Relaxed structures from a DFT study of Ti at the (21-31) twin boundary in hcp Ru

They can include metastable forms and reference structures, such as a clean host or a free molecule. Learned potentials proposed many of the starting structures, and made any amorphous part.

A periodic cell (Ru167Ti), relaxed in r2SCAN with the first 24 atoms held:
168
Lattice="8.6692 6.1701 0 -6.474 6.1701 0 0 0 24.8674" pbc="T T T"
Ru -2.416 6.273 0.571
Ru 2.632 6.273 0.571
Ru 7.68 6.273 0.571
Ru -1.919 2.56 0.914
Ru 3.129 2.56 0.914
Ru 1.702 8.73 0.914
Ru -0.534 4.715 1.592
Ru 4.514 4.715 1.592
Ru 3.087 10.885 1.592
Ru 0.551 2.303 1.689
Ru -0.875 8.473 1.689
Ru 4.173 8.473 1.689
Ru -2.361 2.955 23.524
Ru 2.687 2.955 23.524
Ru -3.431 5.287 23.465
Ru 1.617 5.287 23.465
Ru 6.665 5.287 23.465
Ru 1.261 9.125 23.524
Ru 0.234 3.251 24.295
Ru -1.192 9.421 24.295
Ru 3.856 9.421 24.295
Ru -5.105 6.892 24.648
Ru -0.057 6.892 24.648
Ru 4.99 6.892 24.648
Ru -3.016 4.409 2.4
Ru 2.032 4.409 2.401
Ru 0.606 10.579 2.402
Ru -4.115 6.791 2.51
Ru 0.933 6.79 2.511
Ru 5.981 6.791 2.511
Ru -0.158 0.358 3.261
Ru -1.585 6.528 3.259
Ru 3.463 6.528 3.26
Ru -1.243 2.753 3.476
Ru 3.805 2.753 3.477
Ru 2.379 8.923 3.477
Ru 1.278 2.458 4.159
Ru -0.148 8.629 4.16
Ru 4.9 8.629 4.16
Ru -4.86 4.864 4.257
Ru 0.187 4.863 4.254
Ru 5.236 4.863 4.258
Ru -2.337 4.572 4.99
Ru 2.712 4.574 4.992
Ru 1.285 10.743 4.994
Ru -3.403 6.969 5.136
Ru 1.646 6.969 5.137
Ru 6.693 6.968 5.136
Ru 0.546 0.507 5.855
Ru -0.88 6.678 5.852
Ru 4.168 6.678 5.857
Ru -0.529 2.927 6.018
Ru -1.954 9.098 6.02
Ru 3.092 9.098 6.021
Ru 2.002 2.615 6.732
Ru 0.574 8.788 6.731
Ru 5.622 8.786 6.731
Ru -4.133 5.033 6.878
Ru 0.919 5.033 6.875
Ru 5.966 5.034 6.88
Ru -1.607 4.749 7.621
Ru 3.446 4.749 7.627
Ru 2.015 10.917 7.635
Ru -2.664 7.143 7.756
Ru 2.388 7.145 7.758
Ru 7.436 7.141 7.757
Ru -5.192 6.846 8.473
Ru -0.15 6.841 8.466
Ru 4.907 6.847 8.476
Ru 0.193 3.091 8.589
Ru -1.232 9.264 8.599
Ru 3.818 9.266 8.595
Ru -2.306 2.797 9.277
Ru 2.744 2.797 9.282
Ru 1.323 8.973 9.284
Ru -3.439 5.182 9.527
Ru 1.623 5.169 9.505
Ru 6.657 5.178 9.54
Ru -0.914 4.903 10.221
Ru 4.127 4.892 10.267
Ru 2.698 11.062 10.267
Ru -0.533 1.114 10.355
Ru -1.959 7.278 10.365
Ru 3.111 7.282 10.361
Ru 0.601 7.039 10.968
Ru -4.482 7.064 11.024
Ru 5.638 7.058 11.034
Ru 0.935 3.244 11.078
Ru -0.496 9.371 11.094
Ru 4.56 9.383 11.091
Ru -1.641 2.941 11.856
Ru 3.378 2.91 11.875
Ru 1.953 9.076 11.869
Ru -2.827 5.42 12.193
Ru 7.306 5.445 12.209
Ru 2.261 5.451 12.184
Ru -5.488 6.085 13.002
Ti -0.542 6.064 12.958
Ru 4.616 6.076 13.008
Ru 0.557 3.556 13.375
Ru -0.919 9.774 13.356
Ru 4.112 9.78 13.351
Ru -0.905 1.457 14.03
Ru 2.707 7.619 14.021
Ru -1.962 3.872 14.115
Ru 3.078 3.9 14.119
Ru -2.336 7.659 14.066
Ru 1.65 10.046 14.127
Ru 5.202 7.935 14.842
Ru 1.577 1.752 14.858
Ru -3.77 5.552 14.937
Ru 0.17 7.966 14.887
Ru 1.272 5.545 14.953
Ru 6.307 5.552 14.955
Ru -1.269 5.818 15.711
Ru 3.785 5.83 15.702
Ru 2.356 11.987 15.702
Ru -0.188 3.431 15.92
Ru -1.619 9.603 15.921
Ru 3.44 9.593 15.92
Ru -2.704 3.72 16.595
Ru 2.342 3.717 16.597
Ru 0.917 9.879 16.604
Ru -3.052 7.489 16.706
Ru 2.017 7.482 16.709
Ru 7.054 7.484 16.697
Ru 0.906 1.605 17.439
Ru -0.51 7.77 17.436
Ru 4.537 7.775 17.438
Ru -4.495 5.378 17.575
Ru 0.552 5.376 17.582
Ru 5.601 5.381 17.583
Ru -1.972 5.669 18.296
Ru 3.077 5.666 18.298
Ru 1.65 11.835 18.294
Ru -0.895 3.248 18.462
Ru 4.154 3.247 18.463
Ru 2.728 9.417 18.464
Ru -3.426 3.558 19.173
Ru 1.623 3.557 19.173
Ru 0.197 9.728 19.177
Ru -3.769 7.31 19.323
Ru 1.281 7.309 19.323
Ru 6.33 7.309 19.322
Ru 0.18 1.424 20.075
Ru -1.247 7.593 20.074
Ru 3.803 7.593 20.072
Ru -5.239 5.202 20.198
Ru -0.192 5.2 20.2
Ru 4.857 5.2 20.202
Ru -2.706 5.495 20.915
Ru 2.342 5.495 20.917
Ru 7.39 5.494 20.916
Ru -1.619 3.08 21.036
Ru 3.429 3.078 21.037
Ru 2.003 9.248 21.037
Ru 0.879 3.372 21.721
Ru -0.546 9.543 21.722
Ru 4.502 9.544 21.719
Ru -4.459 7.163 21.973
Ru 0.589 7.163 21.973
Ru 5.637 7.163 21.971
Ru -0.501 1.278 22.699
Ru -1.927 7.448 22.699
Ru 3.121 7.448 22.701
Ru -0.889 5.061 22.798
Ru 4.159 5.062 22.8
Ru 2.733 11.232 22.798

A periodic cell (Ru167Ti), relaxed in r2SCAN with the first 24 atoms held:
168
Lattice="8.6692 6.1701 0 -6.474 6.1701 0 0 0 24.8674" pbc="T T T"
Ru -2.416 6.273 0.571
Ru 2.632 6.273 0.571
Ru 7.68 6.273 0.571
Ru -1.919 2.56 0.914
Ru 3.129 2.56 0.914
Ru 1.702 8.73 0.914
Ru -0.534 4.715 1.592
Ru 4.514 4.715 1.592
Ru 3.087 10.885 1.592
Ru 0.551 2.303 1.689
Ru -0.875 8.473 1.689
Ru 4.173 8.473 1.689
Ru -2.361 2.955 23.524
Ru 2.687 2.955 23.524
Ru -3.431 5.287 23.465
Ru 1.617 5.287 23.465
Ru 6.665 5.287 23.465
Ru 1.261 9.125 23.524
Ru 0.234 3.251 24.295
Ru -1.192 9.421 24.295
Ru 3.856 9.421 24.295
Ru -5.105 6.892 24.648
Ru -0.057 6.892 24.648
Ru 4.99 6.892 24.648
Ru -3.017 4.412 2.402
Ru 2.031 4.411 2.402
Ru 0.605 10.582 2.403
Ru -4.116 6.793 2.512
Ru 0.931 6.793 2.512
Ru 5.979 6.793 2.513
Ru -0.16 0.362 3.262
Ru -1.587 6.531 3.262
Ru 3.461 6.531 3.261
Ru -1.244 2.758 3.477
Ru 3.803 2.757 3.477
Ru 2.377 8.927 3.478
Ru 1.275 2.464 4.16
Ru -0.151 8.634 4.16
Ru 4.897 8.634 4.16
Ru -4.863 4.868 4.259
Ru 0.184 4.868 4.259
Ru 5.232 4.868 4.258
Ru -2.34 4.578 4.994
Ru 2.707 4.579 4.992
Ru 1.281 10.749 4.995
Ru -3.405 6.975 5.14
Ru 1.641 6.976 5.137
Ru 6.69 6.975 5.137
Ru 0.543 0.515 5.86
Ru -0.884 6.685 5.857
Ru 4.163 6.685 5.857
Ru -0.533 2.935 6.022
Ru -1.958 9.105 6.02
Ru 3.089 9.106 6.02
Ru 1.997 2.625 6.734
Ru 0.569 8.795 6.734
Ru 5.618 8.795 6.732
Ru -4.136 5.043 6.882
Ru 0.913 5.044 6.881
Ru 5.962 5.043 6.881
Ru -1.612 4.758 7.631
Ru 3.436 4.759 7.625
Ru 2.013 10.928 7.631
Ru -2.666 7.149 7.76
Ru 2.379 7.153 7.761
Ru 7.432 7.153 7.76
Ru -5.192 6.859 8.48
Ru -0.158 6.856 8.483
Ru 4.9 6.858 8.473
Ru 0.189 3.105 8.594
Ru -1.239 9.276 8.596
Ru 3.808 9.275 8.594
Ru -2.312 2.806 9.283
Ru 2.735 2.806 9.274
Ru 1.311 8.983 9.284
Ru -3.446 5.193 9.531
Ru 1.605 5.199 9.528
Ru 6.658 5.189 9.524
Ru 4.131 4.922 10.234
Ru -0.929 4.902 10.257
Ru 2.693 11.075 10.267
Ru -0.53 1.118 10.356
Ru -1.971 7.296 10.392
Ru 3.079 7.297 10.354
Ru 0.566 7.071 11.022
Ru 5.622 7.054 11.023
Ru 0.928 3.245 11.08
Ru -4.458 7.077 11.067
Ru -0.5 9.41 11.086
Ru 4.546 9.384 11.081
Ru 3.394 3.012 11.832
Ru -1.655 2.898 11.864
Ru 1.949 9.094 11.871
Ru -2.794 5.363 12.169
Ru 2.233 5.491 12.216
Ru 7.303 5.451 12.22
Ru -0.407 5.966 13.004
Ru -5.462 6.072 13.02
Ru 4.605 6.065 13.006
Ru 0.547 3.542 13.365
Ru -0.885 9.791 13.37
Ru 4.138 9.754 13.354
Ti -2.417 7.501 13.739
Ru -0.887 1.445 14.039
Ru 2.74 7.618 14.032
Ru -1.952 3.865 14.12
Ru 3.069 3.872 14.114
Ru 1.669 10.045 14.129
Ru 0.188 7.909 14.832
Ru 5.221 7.921 14.847
Ru 1.582 1.76 14.883
Ru -3.774 5.529 14.954
Ru 1.258 5.541 14.955
Ru 6.322 5.547 14.954
Ru -1.244 5.827 15.673
Ru 3.791 5.805 15.702
Ru 2.362 11.98 15.71
Ru -0.184 3.421 15.929
Ru -1.615 9.575 15.905
Ru 3.446 9.583 15.923
Ru -2.694 3.705 16.599
Ru 2.357 3.696 16.595
Ru 0.923 9.87 16.594
Ru -3.03 7.48 16.728
Ru 2.016 7.474 16.693
Ru 7.063 7.475 16.701
Ru 0.915 1.593 17.446
Ru -0.51 7.766 17.419
Ru 4.543 7.76 17.437
Ru -4.484 5.367 17.577
Ru 0.561 5.365 17.578
Ru 5.602 5.358 17.57
Ru -1.964 5.655 18.297
Ru 3.074 5.664 18.293
Ru 1.654 11.825 18.298
Ru -0.891 3.24 18.464
Ru 4.163 3.239 18.461
Ru 2.731 9.405 18.461
Ru -3.42 3.548 19.172
Ru 1.629 3.549 19.174
Ru 0.2 9.721 19.172
Ru -3.759 7.3 19.315
Ru 1.283 7.305 19.319
Ru 6.331 7.3 19.32
Ru 0.184 1.416 20.074
Ru -1.241 7.586 20.07
Ru 3.804 7.587 20.07
Ru -5.237 5.194 20.201
Ru -0.187 5.195 20.198
Ru 4.86 5.196 20.199
Ru -2.703 5.49 20.915
Ru 2.345 5.49 20.915
Ru 7.391 5.489 20.916
Ru -1.616 3.072 21.038
Ru 3.431 3.072 21.036
Ru 2.006 9.242 21.035
Ru 0.883 3.369 21.719
Ru -0.544 9.54 21.72
Ru 4.503 9.539 21.721
Ru -4.456 7.159 21.971
Ru 0.591 7.16 21.97
Ru 5.639 7.159 21.97
Ru -0.5 1.276 22.701
Ru -1.925 7.445 22.699
Ru 3.123 7.445 22.701
Ru -0.889 5.059 22.799
Ru 4.159 5.059 22.798
Ru 2.734 11.229 22.797

A periodic cell (Ru167Ti), relaxed in r2SCAN with the first 24 atoms held:
168
Lattice="8.6692 6.1701 0 -6.474 6.1701 0 0 0 24.8674" pbc="T T T"
Ru -2.416 6.273 0.571
Ru 2.632 6.273 0.571
Ru 7.68 6.273 0.571
Ru -1.919 2.56 0.914
Ru 3.129 2.56 0.914
Ru 1.702 8.73 0.914
Ru -0.534 4.715 1.592
Ru 4.514 4.715 1.592
Ru 3.087 10.885 1.592
Ru 0.551 2.303 1.689
Ru -0.875 8.473 1.689
Ru 4.173 8.473 1.689
Ru -2.361 2.955 23.524
Ru 2.687 2.955 23.524
Ru -3.431 5.287 23.465
Ru 1.617 5.287 23.465
Ru 6.665 5.287 23.465
Ru 1.261 9.125 23.524
Ru 0.234 3.251 24.295
Ru -1.192 9.421 24.295
Ru 3.856 9.421 24.295
Ru -5.105 6.892 24.648
Ru -0.057 6.892 24.648
Ru 4.99 6.892 24.648
Ru -3.014 4.407 2.403
Ru 2.033 4.407 2.404
Ru 0.606 10.578 2.402
Ru -4.114 6.789 2.511
Ru 0.934 6.789 2.513
Ru 5.982 6.79 2.511
Ru -0.157 0.356 3.261
Ru -1.584 6.526 3.26
Ru 3.464 6.526 3.259
Ru 3.805 2.749 3.477
Ru -1.241 2.751 3.479
Ru 2.38 8.921 3.477
Ru 1.279 2.457 4.16
Ru -0.147 8.626 4.159
Ru 4.902 8.626 4.16
Ru -4.859 4.859 4.257
Ru 0.188 4.86 4.257
Ru 5.236 4.859 4.256
Ru -2.336 4.569 4.995
Ru 2.712 4.568 4.992
Ru 1.287 10.739 4.991
Ru -3.402 6.965 5.134
Ru 1.646 6.965 5.133
Ru 6.695 6.965 5.137
Ru 0.548 0.502 5.857
Ru -0.879 6.672 5.856
Ru 4.17 6.673 5.856
Ru -0.528 2.924 6.02
Ru -1.954 9.092 6.02
Ru 3.097 9.094 6.019
Ru 2.003 2.611 6.734
Ru 0.58 8.779 6.733
Ru 5.626 8.781 6.733
Ru -4.129 5.026 6.882
Ru 0.923 5.031 6.884
Ru 5.97 5.027 6.878
Ru -1.603 4.742 7.632
Ru 3.452 4.741 7.627
Ru 2.022 10.912 7.63
Ru -2.662 7.136 7.756
Ru 2.392 7.133 7.763
Ru 7.44 7.136 7.758
Ru -5.191 6.839 8.477
Ru -0.147 6.849 8.465
Ru 4.913 6.836 8.468
Ru 0.198 3.085 8.601
Ru -1.227 9.25 8.594
Ru 3.815 9.254 8.599
Ru -2.302 2.789 9.286
Ru 2.745 2.797 9.288
Ru 1.318 8.961 9.281
Ru -3.436 5.166 9.529
Ru 1.601 5.167 9.492
Ru 6.668 5.173 9.525
Ru -0.909 4.876 10.254
Ru 4.13 4.888 10.258
Ru -1.967 7.26 10.334
Ru 2.696 11.051 10.263
Ru -0.527 1.104 10.361
Ru 3.107 7.283 10.351
Ru -4.463 7.043 11.022
Ru 0.555 7.034 11.038
Ru 5.638 7.044 11.01
Ru 0.953 3.215 11.106
Ru -0.485 9.392 11.09
Ru 4.558 9.386 11.098
Ru -1.662 2.913 11.863
Ru 3.425 2.884 11.851
Ru 1.956 9.057 11.873
Ru -2.791 5.447 12.206
Ru 7.309 5.442 12.189
Ti 2.259 5.479 12.263
Ru -5.491 6.08 13.004
Ru -0.449 6.115 12.996
Ru 4.602 6.102 13.008
Ru 0.478 3.611 13.351
Ru -0.931 9.794 13.354
Ru 4.114 9.797 13.351
Ru -0.902 1.464 14.031
Ru -2.316 7.636 14.042
Ru -1.982 3.883 14.124
Ru 3.075 3.889 14.104
Ru 2.729 7.674 14.095
Ru 1.644 10.059 14.121
Ru 1.586 1.781 14.835
Ru 0.159 7.945 14.85
Ru 5.217 7.952 14.855
Ru -3.79 5.567 14.952
Ru 1.249 5.569 14.956
Ru 6.308 5.564 14.961
Ru -1.276 5.821 15.713
Ru 3.771 5.831 15.696
Ru 2.351 11.998 15.704
Ru -0.184 3.433 15.92
Ru -1.604 9.6 15.917
Ru 3.436 9.604 15.921
Ru -2.705 3.723 16.601
Ru 2.343 3.728 16.593
Ru 0.91 9.901 16.595
Ru -3.043 7.493 16.698
Ru 2.003 7.49 16.71
Ru 7.056 7.489 16.703
Ru 0.911 1.611 17.431
Ru -0.516 7.776 17.439
Ru 4.532 7.78 17.436
Ru -4.499 5.385 17.576
Ru 0.549 5.382 17.584
Ru 5.594 5.384 17.577
Ru -1.975 5.672 18.296
Ru 3.074 5.672 18.299
Ru 1.649 11.843 18.297
Ru -0.897 3.251 18.463
Ru 4.152 3.252 18.461
Ru 2.725 9.424 18.463
Ru -3.427 3.563 19.173
Ru 1.623 3.562 19.171
Ru 0.194 9.734 19.172
Ru -3.769 7.315 19.321
Ru 1.278 7.316 19.327
Ru 6.326 7.314 19.323
Ru 0.179 1.426 20.072
Ru -1.248 7.597 20.071
Ru 3.8 7.597 20.072
Ru -5.24 5.205 20.2
Ru -0.193 5.203 20.198
Ru 4.854 5.205 20.2
Ru -2.707 5.498 20.917
Ru 2.341 5.497 20.916
Ru 7.388 5.497 20.916
Ru -1.62 3.082 21.035
Ru 3.427 3.08 21.035
Ru 2.001 9.251 21.036
Ru 0.879 3.376 21.719
Ru -0.548 9.546 21.721
Ru 4.501 9.546 21.72
Ru -4.46 7.165 21.971
Ru 0.588 7.165 21.972
Ru 5.636 7.165 21.971
Ru -0.501 1.279 22.698
Ru -1.927 7.448 22.7
Ru 3.121 7.449 22.7
Ru -0.889 5.063 22.8
Ru 4.159 5.063 22.799
Ru 2.733 11.233 22.799

A periodic cell (Ru167Ti), relaxed in r2SCAN with the first 24 atoms held:
168
Lattice="8.6692 6.1701 0 -6.474 6.1701 0 0 0 24.8674" pbc="T T T"
Ru -2.416 6.273 0.571
Ru 2.632 6.273 0.571
Ru 7.68 6.273 0.571
Ru -1.919 2.56 0.914
Ru 3.129 2.56 0.914
Ru 1.702 8.73 0.914
Ru -0.534 4.715 1.592
Ru 4.514 4.715 1.592
Ru 3.087 10.885 1.592
Ru 0.551 2.303 1.689
Ru -0.875 8.473 1.689
Ru 4.173 8.473 1.689
Ru -2.361 2.955 23.524
Ru 2.687 2.955 23.524
Ru -3.431 5.287 23.465
Ru 1.617 5.287 23.465
Ru 6.665 5.287 23.465
Ru 1.261 9.125 23.524
Ru 0.234 3.251 24.295
Ru -1.192 9.421 24.295
Ru 3.856 9.421 24.295
Ru -5.105 6.892 24.648
Ru -0.057 6.892 24.648
Ru 4.99 6.892 24.648
Ru -3.014 4.409 2.408
Ru 2.032 4.409 2.403
Ru 0.607 10.578 2.404
Ru -4.114 6.791 2.513
Ru 0.934 6.791 2.512
Ru 5.981 6.79 2.51
Ru -0.158 0.357 3.26
Ru -1.584 6.528 3.259
Ru 3.464 6.527 3.261
Ru -1.241 2.751 3.476
Ru 3.808 2.752 3.478
Ru 2.379 8.921 3.478
Ru 1.282 2.458 4.157
Ru -0.146 8.63 4.16
Ru 4.9 8.627 4.157
Ru -4.861 4.86 4.256
Ru 0.189 4.861 4.259
Ru 5.235 4.862 4.258
Ru -2.334 4.568 4.996
Ru 2.713 4.572 4.995
Ru 1.286 10.739 4.996
Ru -3.399 6.964 5.133
Ru 1.646 6.967 5.138
Ru 6.694 6.966 5.137
Ru 0.548 0.504 5.857
Ru -0.875 6.675 5.862
Ru 4.168 6.672 5.856
Ru -0.524 2.922 6.019
Ru -1.955 9.097 6.025
Ru 3.095 9.097 6.02
Ru 2.015 2.607 6.729
Ru 0.579 8.78 6.738
Ru 5.626 8.784 6.735
Ru -4.128 5.029 6.882
Ru 0.917 5.027 6.888
Ru 5.971 5.032 6.88
Ru -1.595 4.746 7.613
Ru 3.451 4.746 7.627
Ru 2.02 10.915 7.632
Ru -2.651 7.134 7.767
Ru 2.388 7.137 7.763
Ru 7.437 7.136 7.757
Ru -5.189 6.844 8.471
Ru -0.145 6.837 8.475
Ru 4.902 6.846 8.475
Ru 0.214 3.077 8.588
Ru -1.229 9.258 8.601
Ru 3.815 9.26 8.598
Ru -2.312 2.782 9.277
Ru 2.732 2.8 9.277
Ru 1.318 8.967 9.287
Ru -3.444 5.183 9.525
Ru 1.623 5.172 9.536
Ru 6.655 5.175 9.523
Ru 4.124 4.887 10.265
Ru 2.69 11.071 10.266
Ru -0.537 1.119 10.363
Ti -0.917 4.868 10.377
Ru -1.969 7.284 10.355
Ru 3.087 7.28 10.365
Ru -4.449 7.03 11.014
Ru 5.622 7.046 11.018
Ru 0.95 3.167 11.098
Ru 0.589 7.066 11.053
Ru -0.491 9.398 11.096
Ru 4.561 9.4 11.081
Ru -1.683 2.901 11.88
Ru 3.405 2.907 11.871
Ru 1.973 9.1 11.862
Ru 2.259 5.434 12.195
Ru 7.299 5.456 12.208
Ru -2.821 5.457 12.252
Ru -5.495 6.081 13.008
Ru -0.44 6.129 13.021
Ru 4.604 6.078 13.005
Ru 0.468 3.661 13.334
Ru -0.934 9.796 13.355
Ru 4.113 9.798 13.35
Ru -0.893 1.467 14.042
Ru 2.727 7.637 14.028
Ru -1.983 3.881 14.136
Ru 3.058 3.883 14.122
Ru -2.319 7.646 14.052
Ru 1.643 10.054 14.124
Ru 1.584 1.779 14.831
Ru 5.208 7.942 14.84
Ru 6.308 5.565 14.95
Ru 0.164 7.954 14.855
Ru -3.788 5.566 14.954
Ru 1.255 5.571 14.953
Ru -1.273 5.827 15.714
Ru 3.776 5.824 15.698
Ru 2.35 11.994 15.703
Ru -0.181 3.43 15.91
Ru -1.616 9.6 15.916
Ru 3.436 9.597 15.914
Ru -2.705 3.723 16.599
Ru 2.341 3.725 16.597
Ru 0.916 9.894 16.596
Ru -3.044 7.49 16.699
Ru 2.009 7.488 16.699
Ru 7.055 7.488 16.699
Ru 0.91 1.609 17.429
Ru -0.518 7.779 17.435
Ru 4.531 7.778 17.433
Ru -4.5 5.382 17.579
Ru 0.549 5.382 17.579
Ru 5.597 5.383 17.576
Ru -1.974 5.671 18.297
Ru 3.075 5.67 18.295
Ru 1.649 11.841 18.297
Ru -0.896 3.251 18.461
Ru 4.151 3.251 18.462
Ru 2.726 9.421 18.46
Ru -3.427 3.561 19.173
Ru 1.621 3.561 19.172
Ru 0.195 9.733 19.172
Ru -3.77 7.313 19.321
Ru 1.278 7.314 19.32
Ru 6.326 7.313 19.32
Ru 0.179 1.426 20.07
Ru -1.248 7.596 20.072
Ru 3.801 7.596 20.07
Ru -5.24 5.204 20.198
Ru -0.193 5.204 20.198
Ru 4.855 5.204 20.198
Ru -2.708 5.497 20.916
Ru 2.341 5.497 20.915
Ru 7.388 5.497 20.915
Ru -1.62 3.08 21.034
Ru 3.428 3.08 21.035
Ru 2.002 9.25 21.035
Ru 0.879 3.375 21.719
Ru -0.547 9.545 21.719
Ru 4.5 9.545 21.719
Ru -4.46 7.164 21.971
Ru 0.588 7.165 21.971
Ru 5.636 7.165 21.971
Ru -0.501 1.279 22.699
Ru -1.927 7.448 22.699
Ru 3.12 7.449 22.698
Ru -0.889 5.062 22.799
Ru 4.159 5.063 22.798
Ru 2.732 11.233 22.799

A periodic cell (Ru167Ti), relaxed in r2SCAN with the first 24 atoms held:
168
Lattice="8.6692 6.1701 0 -6.474 6.1701 0 0 0 24.8674" pbc="T T T"
Ru -2.416 6.273 0.571
Ru 2.632 6.273 0.571
Ru 7.68 6.273 0.571
Ru -1.919 2.56 0.914
Ru 3.129 2.56 0.914
Ru 1.702 8.73 0.914
Ru -0.534 4.715 1.592
Ru 4.514 4.715 1.592
Ru 3.087 10.885 1.592
Ru 0.551 2.303 1.689
Ru -0.875 8.473 1.689
Ru 4.173 8.473 1.689
Ru -2.361 2.955 23.524
Ru 2.687 2.955 23.524
Ru -3.431 5.287 23.465
Ru 1.617 5.287 23.465
Ru 6.665 5.287 23.465
Ru 1.261 9.125 23.524
Ru 0.234 3.251 24.295
Ru -1.192 9.421 24.295
Ru 3.856 9.421 24.295
Ru -5.105 6.892 24.648
Ru -0.057 6.892 24.648
Ru 4.99 6.892 24.648
Ru -3.02 4.409 2.4
Ru 2.028 4.409 2.402
Ru 0.6 10.579 2.401
Ru -4.12 6.79 2.512
Ru 0.928 6.79 2.511
Ru 5.976 6.789 2.511
Ru -0.166 0.358 3.259
Ru -1.593 6.528 3.26
Ru 3.455 6.528 3.26
Ru -1.252 2.752 3.477
Ru 3.797 2.752 3.478
Ru 2.37 8.922 3.476
Ru 1.268 2.459 4.16
Ru -0.161 8.629 4.161
Ru 4.888 8.627 4.161
Ru -4.872 4.861 4.252
Ru 0.177 4.862 4.258
Ru 5.224 4.863 4.258
Ru -2.35 4.574 4.99
Ru 2.697 4.573 4.993
Ru 1.271 10.742 4.99
Ru -3.416 6.969 5.134
Ru 1.631 6.969 5.136
Ru 6.677 6.965 5.134
Ru 0.528 0.504 5.85
Ru -0.896 6.677 5.856
Ru 4.151 6.678 5.856
Ru -0.548 2.926 6.02
Ru -1.973 9.097 6.024
Ru 3.072 9.096 6.02
Ru 1.983 2.614 6.736
Ru 0.553 8.786 6.736
Ru 5.602 8.779 6.736
Ru -4.149 5.029 6.877
Ru 0.9 5.03 6.879
Ru 5.943 5.034 6.881
Ru 3.418 4.749 7.638
Ru -1.623 4.75 7.628
Ru 1.989 10.915 7.627
Ru -2.681 7.143 7.753
Ru 2.358 7.146 7.761
Ru 7.411 7.14 7.755
Ru -5.221 6.844 8.46
Ru -0.155 6.844 8.472
Ru 4.877 6.844 8.481
Ru 0.165 3.095 8.585
Ru -1.268 9.264 8.607
Ru 3.79 9.261 8.586
Ru -2.331 2.799 9.276
Ru 2.71 2.802 9.272
Ru 1.291 8.97 9.281
Ru -3.46 5.17 9.506
Ru 1.587 5.169 9.546
Ru 6.621 5.177 9.535
Ru 2.669 11.065 10.238
Ru -0.957 4.897 10.274
Ru 4.081 4.891 10.274
Ru -1.986 7.288 10.336
Ru -0.578 1.117 10.353
Ru 3.053 7.285 10.358
Ru -4.542 6.984 10.977
Ru 5.593 7.049 11.037
Ru 0.534 7.068 11.028
Ru 0.89 3.209 11.083
Ru -0.523 9.392 11.102
Ru 4.528 9.39 11.075
Ti 3.319 2.828 11.946
Ru -1.719 2.918 11.88
Ru 1.961 9.091 11.867
Ru -2.814 5.481 12.225
Ru 2.23 5.492 12.226
Ru 7.313 5.47 12.215
Ru 4.613 6.034 13.012
Ru -5.464 6.083 13.024
Ru -0.438 6.074 13.023
Ru 0.549 3.628 13.336
Ru -0.858 9.769 13.348
Ru 4.138 9.792 13.349
Ru -0.866 1.473 14.032
Ru 2.762 7.638 14.037
Ru -1.939 3.893 14.124
Ru 3.12 3.9 14.121
Ru -2.274 7.611 14.107
Ru 1.681 10.06 14.129
Ru 1.626 1.773 14.83
Ru 0.208 7.932 14.85
Ru 5.241 7.941 14.827
Ru 1.29 5.561 14.949
Ru -3.758 5.562 14.954
Ru 6.341 5.566 14.954
Ru -1.23 5.806 15.724
Ru 3.817 5.83 15.712
Ru 2.384 11.996 15.708
Ru -0.153 3.426 15.912
Ru -1.576 9.591 15.915
Ru 3.465 9.592 15.918
Ru -2.677 3.719 16.594
Ru 2.373 3.725 16.596
Ru 0.944 9.892 16.598
Ru -3.019 7.483 16.709
Ru 2.034 7.486 16.701
Ru 7.081 7.485 16.693
Ru 0.934 1.606 17.433
Ru -0.49 7.775 17.438
Ru 4.557 7.771 17.431
Ru -4.473 5.377 17.582
Ru 0.577 5.378 17.586
Ru 5.623 5.379 17.584
Ru -1.951 5.665 18.302
Ru 3.098 5.668 18.299
Ru 1.672 11.839 18.296
Ru -0.874 3.245 18.461
Ru 4.174 3.248 18.462
Ru 2.748 9.417 18.462
Ru -3.407 3.559 19.174
Ru 1.642 3.558 19.17
Ru 0.214 9.729 19.174
Ru -3.751 7.309 19.323
Ru 1.297 7.311 19.323
Ru 6.345 7.311 19.32
Ru 0.195 1.424 20.071
Ru -1.232 7.594 20.071
Ru 3.817 7.594 20.07
Ru -5.226 5.201 20.2
Ru -0.177 5.2 20.199
Ru 4.871 5.201 20.201
Ru -2.695 5.495 20.918
Ru 2.354 5.495 20.917
Ru 7.401 5.496 20.916
Ru -1.608 3.077 21.036
Ru 3.439 3.077 21.036
Ru 2.013 9.248 21.037
Ru 0.888 3.373 21.72
Ru -0.539 9.544 21.72
Ru 4.509 9.544 21.719
Ru -4.452 7.164 21.973
Ru 0.596 7.163 21.971
Ru 5.644 7.163 21.971
Ru -0.496 1.279 22.699
Ru -1.921 7.448 22.702
Ru 3.126 7.448 22.7
Ru -0.885 5.062 22.8
Ru 4.163 5.061 22.8
Ru 2.736 11.232 22.799
